Relaxed structures: W(110) on TaC(110) (rock salt structure)

The metal film is strained to fit the substrate, and the learned potential PET-MAD placed it. DFT then relaxed the substrate's upper half and the film's two nearest planes, with the rest of the film rigid.

The interface (18 C, 18 Ta and 24 W atoms), relaxed in r2SCAN+rVV10:
60
Lattice="3.1496 4.4543 0 -6.2993 4.4543 0 0 0 27.8138" pbc="T T F"
C -3.149 2.229 5.5
C 0 2.229 5.5
C -3.149 6.683 5.5
Ta 0 0.002 5.689
Ta -3.149 4.457 5.689
Ta 0 4.457 5.689
Ta -1.574 2.229 6.974
Ta 1.575 2.229 6.974
Ta -1.574 6.683 6.974
C -4.724 4.456 7.067
C -1.574 4.456 7.067
C 1.575 4.456 7.067
Ta 0 0 8.652
C -3.15 2.227 8.652
C 0 2.227 8.652
Ta -3.15 4.454 8.652
Ta 0 4.454 8.652
C -3.15 6.681 8.652
Ta -1.575 2.229 10.24
C -4.725 4.457 10.23
C -1.584 4.455 10.238
C 1.583 4.458 10.238
Ta -4.723 6.675 10.243
Ta -1.576 6.693 10.243
C -3.128 2.223 11.798
C -0.022 2.232 11.798
Ta -6.286 4.446 11.848
Ta -3.164 4.463 11.848
Ta -0.001 4.455 11.839
C -3.15 6.682 11.794
Ta 1.563 2.251 13.242
Ta -1.564 6.658 13.242
Ta -1.576 2.228 13.303
C 1.575 4.43 13.369
C -1.576 4.479 13.369
C -4.726 4.455 13.614
W 1.331 4.152 15.444
W -1.335 4.757 15.444
W -3.931 5.535 15.563
W -2.373 7.828 15.562
W -0.222 1.866 15.704
W -2.931 2.589 15.704
W 0.252 0.361 17.815
W -0.765 3.347 17.817
W -3.406 4.094 17.815
W 0.761 5.562 17.817
W -1.857 6.308 17.806
W -4.447 7.055 17.806
W -0.265 1.856 20.054
W -2.889 2.599 20.054
W 1.31 4.083 20.054
W -1.315 4.826 20.054
W -3.939 5.568 20.054
W -2.365 7.795 20.054
W 0.26 0.371 22.29
W 1.835 2.599 22.29
W -0.79 3.341 22.29
W -3.414 4.083 22.29
W 0.785 5.568 22.29
W -1.84 6.311 22.29

The substrate's slab alone (18 C and 18 Ta atoms), relaxed in r2SCAN+rVV10:
36
Lattice="3.1496 4.4543 0 -6.2993 4.4543 0 0 0 27.8138" pbc="T T F"
C -3.149 2.229 5.5
C 0 2.229 5.5
C -3.149 6.683 5.5
Ta 0 0.002 5.689
Ta -3.149 4.457 5.689
Ta 0 4.457 5.689
Ta -1.574 2.229 6.974
Ta 1.575 2.229 6.974
Ta -1.574 6.683 6.974
C -4.724 4.456 7.067
C -1.574 4.456 7.067
C 1.575 4.456 7.067
Ta 0 0 8.652
C -3.15 2.227 8.652
C 0 2.227 8.652
Ta -3.15 4.454 8.652
Ta 0 4.454 8.652
C -3.15 6.681 8.652
C -4.724 4.454 10.23
C -1.575 4.454 10.23
C 1.575 4.454 10.23
Ta -1.575 2.226 10.257
Ta 1.575 2.226 10.257
Ta -1.575 6.681 10.257
C -3.15 2.227 11.827
C 0 2.227 11.827
C -3.15 6.681 11.827
Ta 0 0 11.916
Ta -3.15 4.454 11.916
Ta 0 4.454 11.916
Ta -1.575 2.227 13.205
Ta 1.575 2.227 13.205
Ta -1.575 6.682 13.205
C -4.725 4.454 13.392
C -1.575 4.454 13.392
C 1.575 4.454 13.392

The strained film alone (24 W atoms), relaxed in r2SCAN+rVV10:
24
Lattice="3.1496 4.4543 0 -6.2993 4.4543 0 0 0 27.8138" pbc="T T F"
W -0.364 1.499 15.72
W -2.989 2.241 15.72
W 1.211 3.726 15.72
W -1.414 4.468 15.72
W -4.038 5.211 15.72
W -2.464 7.438 15.72
W -0.888 2.982 17.887
W -3.513 3.724 17.887
W -6.138 4.467 17.887
W 0.687 5.209 17.887
W -1.938 5.951 17.887
W -4.563 6.694 17.887
W -0.363 1.497 20.143
W -2.988 2.239 20.143
W 1.211 3.724 20.143
W -1.413 4.466 20.143
W -4.038 5.209 20.143
W -2.463 7.436 20.143
W -0.888 2.981 22.378
W -3.513 3.724 22.378
W -6.138 4.466 22.378
W 0.686 5.209 22.378
W -1.938 5.951 22.378
W -4.563 6.693 22.378
